Relaxed surfaces of Nb3NiSi3 (C2/m)

Miller indices refer to the conventional cell with roughly a = 9.6 Å, b = 3.7 Å, c = 12.5 Å, beta = 110.3°. A slab's termination, or an adsorbate's site, needn't be the most stable one. Unless it was free, the lattice is the bulk crystal's, which may come from another functional.

A (113) slab (30 Nb, 10 Ni and 30 Si atoms), relaxed in r2SCAN:
70
Lattice="5.1126 0 0 -0.1333 16.5692 0 0 0 25.6385" pbc="T T F"
Si 1.38 3.481 7.314
Si 2.53 8.356 7.428
Si 3.752 13.21 7.599
Ni 5.037 1.783 7.721
Nb 2.525 5.839 7.842
Ni 5.057 5.155 8.109
Si 1.109 10.107 8.115
Nb 3.714 10.681 8.079
Nb 4.971 15.539 8.088
Si 3.587 3.461 8.311
Nb 4.985 7.819 8.301
Si 2.393 15.018 8.345
Nb 2.434 1.069 8.387
Nb 1.088 12.686 8.493
Si 0.089 0.996 9.733
Si 1.068 6.011 9.874
Nb 1.25 3.439 10.012
Si 2.357 10.927 10.141
Nb 2.335 8.341 10.181
Ni 3.485 16.03 10.226
Nb 3.644 13.219 10.323
Ni 3.802 2.669 10.491
Nb 3.595 5.389 10.497
Nb 4.883 10.319 10.729
Nb 0.965 15.232 10.69
Si 4.801 7.695 10.832
Si 2.229 1.15 10.994
Si 1.04 12.642 11.06
Si 4.928 3.607 12.207
Si 3.796 15.109 12.203
Nb 5.048 1.027 12.424
Nb 1.077 5.939 12.495
Si 1.165 8.557 12.512
Nb 2.393 10.849 12.702
Ni 2.182 13.672 12.693
Ni 2.509 0.165 12.946
Nb 2.298 2.988 12.937
Si 3.526 5.28 13.127
Nb 3.614 7.898 13.144
Nb 4.756 12.81 13.215
Si 4.876 10.231 13.431
Si 0.761 15.297 13.436
Si 3.651 1.195 14.578
Si 2.462 12.687 14.645
Si 5.003 6.142 14.807
Nb 4.92 3.518 14.909
Nb 3.593 15.174 14.949
Nb 1.096 8.448 15.141
Ni 0.889 11.169 15.147
Nb 1.047 0.618 15.315
Ni 1.073 14.377 15.412
Si 2.334 2.91 15.497
Nb 2.356 5.496 15.458
Nb 3.441 10.398 15.627
Si 3.623 7.826 15.765
Si 4.602 12.842 15.906
Nb 3.603 1.151 17.146
Nb 4.818 6.018 17.337
Si 1.104 10.376 17.327
Nb 2.257 12.769 17.251
Si 2.164 15.389 17.293
Si 3.582 3.73 17.523
Ni 4.747 8.682 17.53
Nb 0.977 3.156 17.559
Nb 4.699 14.868 17.55
Nb 2.166 7.998 17.797
Ni 4.766 12.054 17.918
Si 0.939 0.627 18.04
Si 2.161 5.481 18.211
Si 3.311 10.357 18.324

A (20-1) slab (18 Nb, 6 Ni and 18 Si atoms), relaxed in r2SCAN:
42
Lattice="3.6425 0 0 1.8212 11.6964 0 0 0 28.4436" pbc="T T F"
Ni 1.821 7.201 7.498
Si 1.821 10.561 7.838
Si 3.642 2.371 7.912
Si 3.642 6.094 8.148
Nb 3.642 8.88 8.486
Nb 1.821 0.637 8.555
Nb 1.821 4.083 8.638
Nb 1.821 7.018 10.055
Si 3.642 5.024 10.367
Nb 1.821 10.427 10.488
Nb 3.642 2.316 10.559
Si 1.821 0.537 11.115
Si 3.642 8.574 11.08
Ni 1.821 4.312 11.434
Ni 3.642 6.594 12.105
Si 1.821 2.366 12.613
Si 3.642 10.381 12.616
Si 1.821 5.892 13.121
Nb 3.642 0.494 13.234
Nb 1.821 8.595 13.159
Nb 3.642 3.949 13.548
Nb 3.642 6.79 14.895
Nb 3.642 10.245 15.209
Nb 1.821 2.145 15.285
Si 1.821 4.847 15.322
Si 3.642 0.358 15.827
Si 1.821 8.373 15.831
Ni 3.642 4.145 16.339
Ni 1.821 6.427 17.01
Si 1.821 10.202 17.329
Si 3.642 2.166 17.364
Nb 3.642 8.423 17.884
Nb 1.821 0.312 17.956
Si 3.642 5.715 18.077
Nb 1.821 3.722 18.389
Nb 1.821 6.657 19.805
Nb 1.821 10.102 19.889
Nb 3.642 1.859 19.957
Si 3.642 4.645 20.295
Si 3.642 8.368 20.532
Si 1.821 0.178 20.606
Ni 1.821 3.538 20.945

A (10-1) slab (18 Nb, 6 Ni and 18 Si atoms), relaxed in r2SCAN:
42
Lattice="3.6425 0 0 0 12.8103 0 0 0 26.9988" pbc="T T F"
Si 0 8.707 7.372
Ni 0 6.498 7.784
Nb 1.821 10.6 7.835
Nb 0 3.341 8.083
Si 1.821 5.281 8.137
Si 0 12.288 8.412
Nb 1.821 1.158 9.02
Nb 1.821 7.853 9.315
Si 0 9.78 9.517
Si 1.821 3.625 9.936
Nb 0 5.532 10.281
Ni 0 2.511 10.616
Si 0 0.226 10.82
Nb 1.821 11.118 10.782
Si 1.821 6.692 11.732
Nb 0 8.63 11.867
Ni 1.821 4.478 12.07
Nb 1.821 1.401 12.322
Si 0 3.401 12.703
Si 1.821 10.037 13.152
Nb 0 11.89 13.31
Nb 0 5.906 13.689
Si 1.821 7.758 13.847
Si 0 1.584 14.296
Nb 1.821 3.584 14.677
Ni 1.821 0.508 14.929
Nb 0 9.165 15.132
Si 1.821 11.104 15.267
Si 0 4.759 16.179
Nb 1.821 6.678 16.217
Ni 0 2.474 16.383
Nb 0 12.263 16.718
Si 1.821 1.36 17.063
Si 0 8.015 17.482
Nb 1.821 9.943 17.684
Nb 1.821 3.827 17.979
Si 0 5.507 18.587
Nb 0 1.644 18.915
Si 1.821 12.514 18.862
Nb 1.821 7.196 19.164
Ni 0 11.297 19.215
Si 0 9.089 19.627
